Relaxed crystal structures

Sc8CoNi2 (C2/m), relaxed in r2SCAN:
{"group": "C2/m", "cell": {"a": 15.629, "b": 4.671, "c": 6.19, "beta": 108.97}, "sites": [["Sc", "4i", 0.0968, 0, 0.4467], ["Sc", "4i", 0.1696, 0, 0.9714], ["Sc", "4i", 0.3036, 0, 0.6923], ["Sc", "4i", 0.4676, 0, 0.2068], ["Co", "2a", 0, 0, 0], ["Ni", "4i", 0.318, 0, 0.304]]}

Sc8CoZn2 (C2/m), relaxed in r2SCAN:
{"group": "C2/m", "cell": {"a": 16.073, "b": 4.801, "c": 6.265, "beta": 109.47}, "sites": [["Sc", "4i", 0.0909, 0, 0.4386], ["Sc", "4i", 0.1598, 0, 0.9661], ["Sc", "4i", 0.303, 0, 0.6992], ["Sc", "4i", 0.4767, 0, 0.2116], ["Co", "2a", 0, 0, 0], ["Zn", "4i", 0.3195, 0, 0.2899]]}

Sc2MnNi3 (R-3m), relaxed in r2SCAN:
{"group": "R-3m", "cell": {"a": 4.99, "c": 11.837}, "sites": [["Sc", "6c", 0, 0, 0.3747], ["Mn", "3a", 0, 0, 0], ["Ni", "9d", 0.5, 0, 0.5]]}
